Relaxed structures from a DFT study of interstitial C at the asymmetric 40.5° grain boundary (5 -14 3)/(-5 -13 6) (Σ23) in bcc Mo

They can include metastable forms and reference structures, such as a clean host or a free molecule. Learned potentials proposed many of the starting structures, and made any amorphous part.

The boundary with its guests taken out again (Mo286), relaxed in r2SCAN:
286
Lattice="10.4499 0 0.0022 0.95 14.4074 -0.0154 0.9535 4.1438 30.1686" pbc="T T T"
Mo 0.706 4.615 0.066
Mo 5.931 4.615 0.066
Mo 2.142 13.808 0.333
Mo 7.367 13.808 0.333
Mo 2.612 8.611 0.535
Mo 7.837 8.611 0.535
Mo 3.087 3.419 0.697
Mo 8.312 3.419 0.697
Mo 4.512 12.612 0.96
Mo 9.737 12.612 0.96
Mo 4.989 7.424 1.157
Mo 10.214 7.424 1.156
Mo 0.236 2.234 1.319
Mo 5.461 2.234 1.319
Mo 1.662 11.42 1.598
Mo 6.887 11.42 1.598
Mo 2.136 6.237 1.76
Mo 7.361 6.237 1.76
Mo 2.62 1.029 1.953
Mo 7.845 1.029 1.953
Mo 4.032 10.235 2.221
Mo 9.257 10.235 2.221
Mo 4.513 5.057 2.376
Mo 9.738 5.057 2.376
Mo 5.937 14.244 2.583
Mo 11.162 14.244 2.583
Mo 1.191 9.049 2.857
Mo 6.415 9.049 2.857
Mo 1.658 3.862 2.957
Mo 6.883 3.863 2.957
Mo 3.097 13.04 3.265
Mo 8.322 13.04 3.265
Mo 3.551 7.869 3.439
Mo 8.776 7.869 3.44
Mo 4.049 2.666 3.583
Mo 9.274 2.666 3.583
Mo 5.436 11.861 3.874
Mo 10.661 11.861 3.874
Mo 0.726 6.667 4.059
Mo 5.951 6.667 4.059
Mo 1.203 1.476 4.202
Mo 6.428 1.476 4.202
Mo 2.61 10.675 4.518
Mo 7.835 10.675 4.518
Mo 3.066 5.481 4.657
Mo 8.291 5.481 4.656
Mo 4.546 14.671 4.857
Mo 9.771 14.671 4.857
Mo 4.975 9.509 5.127
Mo 10.2 9.509 5.127
Mo 5.47 4.286 5.272
Mo 10.694 4.286 5.272
Mo 1.664 13.495 5.45
Mo 6.889 13.495 5.45
Mo 2.621 3.12 5.765
Mo 7.846 3.12 5.765
Mo 2.119 8.282 5.809
Mo 7.344 8.282 5.809
Mo 4.532 7.1 6.208
Mo 9.757 7.1 6.208
Mo 3.971 12.38 6.369
Mo 9.196 12.38 6.369
Mo 4.971 1.894 6.459
Mo 10.196 1.894 6.46
Mo 1.045 11.132 6.738
Mo 6.27 11.132 6.738
Mo 1.592 5.918 7.119
Mo 6.817 5.918 7.119
Mo 3.181 15.235 7.107
Mo 8.406 15.235 7.107
Mo 3.574 9.869 7.376
Mo 8.799 9.868 7.376
Mo 3.9 4.589 7.532
Mo 9.125 4.589 7.532
Mo 5.999 13.969 7.779
Mo 11.224 13.968 7.779
Mo 1.423 3.222 8.012
Mo 6.648 3.222 8.013
Mo 0.783 9.012 8.253
Mo 6.008 9.012 8.255
Mo 4.186 6.967 8.643
Mo 9.412 6.966 8.643
Mo 2.263 11.711 8.92
Mo 7.488 11.71 8.92
Mo 4.024 2.003 9.175
Mo 9.248 2.004 9.175
Mo 3.557 13.955 9.193
Mo 8.782 13.955 9.194
Mo 5.406 4.47 9.676
Mo 10.631 4.47 9.677
Mo 1.59 6.687 9.805
Mo 6.815 6.687 9.805
Mo 3.096 8.935 9.924
Mo 8.321 8.935 9.925
Mo 4.635 11.208 9.877
Mo 9.859 11.208 9.878
Mo 1.18 1.527 10.371
Mo 6.405 1.527 10.37
Mo 5.982 13.564 10.367
Mo 11.207 13.564 10.367
Mo 2.618 3.83 10.672
Mo 7.842 3.83 10.672
Mo 3.987 6.141 11.077
Mo 9.212 6.141 11.077
Mo 5.451 8.462 11.154
Mo 10.676 8.462 11.154
Mo 1.699 10.725 11.294
Mo 6.924 10.725 11.294
Mo 3.124 13.069 11.57
Mo 8.35 13.069 11.57
Mo 4.522 15.427 11.713
Mo 9.747 15.427 11.713
Mo 4.984 3.3 12.006
Mo 10.209 3.3 12.006
Mo 1.185 5.644 12.265
Mo 6.409 5.644 12.265
Mo 2.61 7.957 12.438
Mo 7.835 7.957 12.438
Mo 4.065 10.271 12.556
Mo 9.29 10.271 12.556
Mo 5.481 12.569 12.746
Mo 10.706 12.569 12.746
Mo 1.683 14.916 12.973
Mo 6.908 14.916 12.973
Mo 2.132 2.804 13.181
Mo 7.357 2.804 13.181
Mo 3.555 5.115 13.473
Mo 8.78 5.115 13.473
Mo 4.981 7.454 13.673
Mo 10.206 7.454 13.673
Mo 1.197 9.762 13.83
Mo 6.422 9.762 13.83
Mo 2.633 12.078 14.005
Mo 7.858 12.078 14.005
Mo 4.063 14.42 14.231
Mo 9.288 14.42 14.231
Mo 4.516 2.306 14.464
Mo 9.741 2.306 14.464
Mo 0.713 4.621 14.714
Mo 5.938 4.621 14.714
Mo 2.137 6.943 14.921
Mo 7.362 6.943 14.921
Mo 3.567 9.259 15.086
Mo 8.792 9.259 15.086
Mo 4.997 11.575 15.252
Mo 10.222 11.575 15.252
Mo 6.422 13.897 15.459
Mo 11.647 13.897 15.459
Mo 2.619 16.212 15.709
Mo 7.844 16.212 15.709
Mo 3.072 4.099 15.942
Mo 8.297 4.099 15.942
Mo 4.502 6.441 16.168
Mo 9.727 6.441 16.168
Mo 5.938 8.756 16.343
Mo 11.163 8.756 16.343
Mo 2.154 11.065 16.5
Mo 7.379 11.065 16.5
Mo 3.58 13.403 16.7
Mo 8.805 13.403 16.7
Mo 5.003 15.715 16.992
Mo 10.228 15.715 16.992
Mo 5.452 3.602 17.2
Mo 10.677 3.602 17.199
Mo 1.654 5.95 17.427
Mo 6.879 5.95 17.427
Mo 3.07 8.248 17.617
Mo 8.295 8.248 17.617
Mo 4.525 10.562 17.735
Mo 9.75 10.562 17.735
Mo 5.95 12.874 17.908
Mo 11.175 12.874 17.908
Mo 2.151 15.218 18.167
Mo 7.376 15.218 18.167
Mo 2.613 3.091 18.46
Mo 7.838 3.091 18.459
Mo 4.01 5.45 18.603
Mo 9.235 5.449 18.603
Mo 5.436 7.794 18.879
Mo 10.661 7.794 18.879
Mo 1.684 10.056 19.019
Mo 6.909 10.056 19.019
Mo 3.148 12.377 19.096
Mo 8.373 12.377 19.096
Mo 4.518 14.688 19.501
Mo 9.742 14.689 19.5
Mo 1.153 4.955 19.806
Mo 6.378 4.955 19.806
Mo 5.955 16.992 19.802
Mo 11.18 16.992 19.802
Mo 4.039 9.583 20.248
Mo 9.264 9.583 20.249
Mo 2.5 7.311 20.295
Mo 7.725 7.31 20.295
Mo 5.545 11.831 20.368
Mo 10.77 11.832 20.368
Mo 1.729 14.049 20.496
Mo 6.953 14.048 20.496
Mo 3.578 4.564 20.979
Mo 8.803 4.563 20.979
Mo 3.112 16.514 20.998
Mo 8.336 16.515 20.998
Mo 4.872 6.808 21.253
Mo 10.097 6.808 21.253
Mo 2.948 11.552 21.53
Mo 8.174 11.552 21.53
Mo 1.127 9.507 21.918
Mo 6.352 9.507 21.918
Mo 5.712 15.297 22.16
Mo 10.937 15.296 22.161
Mo 6.361 4.55 22.394
Mo 1.136 4.55 22.394
Mo 3.235 13.929 22.641
Mo 8.46 13.929 22.641
Mo 8.786 8.65 22.797
Mo 3.561 8.65 22.796
Mo 3.954 3.284 23.065
Mo 9.179 3.283 23.065
Mo 5.543 12.6 23.054
Mo 10.768 12.6 23.054
Mo 6.09 7.386 23.435
Mo 11.315 7.387 23.435
Mo 2.164 16.625 23.713
Mo 7.388 16.624 23.713
Mo 3.164 6.139 23.803
Mo 8.389 6.139 23.804
Mo 2.603 11.418 23.965
Mo 7.828 11.418 23.965
Mo 5.016 10.236 24.364
Mo 10.241 10.237 24.364
Mo 4.514 15.399 24.408
Mo 9.739 15.399 24.408
Mo 5.471 5.023 24.723
Mo 10.696 5.023 24.723
Mo 1.665 14.232 24.901
Mo 6.89 14.233 24.901
Mo 2.16 9.01 25.046
Mo 7.385 9.01 25.046
Mo 2.588 3.848 25.316
Mo 7.814 3.848 25.316
Mo 4.069 13.037 25.516
Mo 9.294 13.037 25.516
Mo 4.525 7.843 25.654
Mo 9.75 7.844 25.655
Mo 5.931 17.043 25.971
Mo 11.156 17.043 25.971
Mo 6.409 11.851 26.114
Mo 11.634 11.851 26.114
Mo 1.699 6.658 26.299
Mo 6.924 6.658 26.299
Mo 3.086 15.852 26.59
Mo 8.311 15.852 26.59
Mo 3.584 10.649 26.733
Mo 8.809 10.649 26.733
Mo 4.038 5.478 26.908
Mo 9.263 5.478 26.908
Mo 5.477 14.656 27.216
Mo 10.702 14.656 27.216
Mo 5.944 9.469 27.316
Mo 11.169 9.469 27.316
Mo 1.197 4.274 27.59
Mo 6.422 4.274 27.59
Mo 2.622 13.462 27.797
Mo 7.847 13.462 27.797
Mo 3.103 8.283 27.952
Mo 8.328 8.283 27.952
Mo 4.515 17.49 28.22
Mo 9.74 17.49 28.22
Mo 4.999 12.281 28.413
Mo 10.224 12.281 28.413
Mo 5.473 7.099 28.575
Mo 10.698 7.099 28.575
Mo 6.898 16.284 28.854
Mo 12.123 16.284 28.854
Mo 2.146 11.095 29.016
Mo 7.371 11.095 29.016
Mo 2.623 5.906 29.213
Mo 7.848 5.906 29.213
Mo 4.048 15.099 29.476
Mo 9.273 15.099 29.476
Mo 4.523 9.908 29.638
Mo 9.748 9.908 29.638
Mo 4.993 4.71 29.84
Mo 10.218 4.71 29.84
Mo 6.429 13.903 30.107
Mo 11.654 13.903 30.107
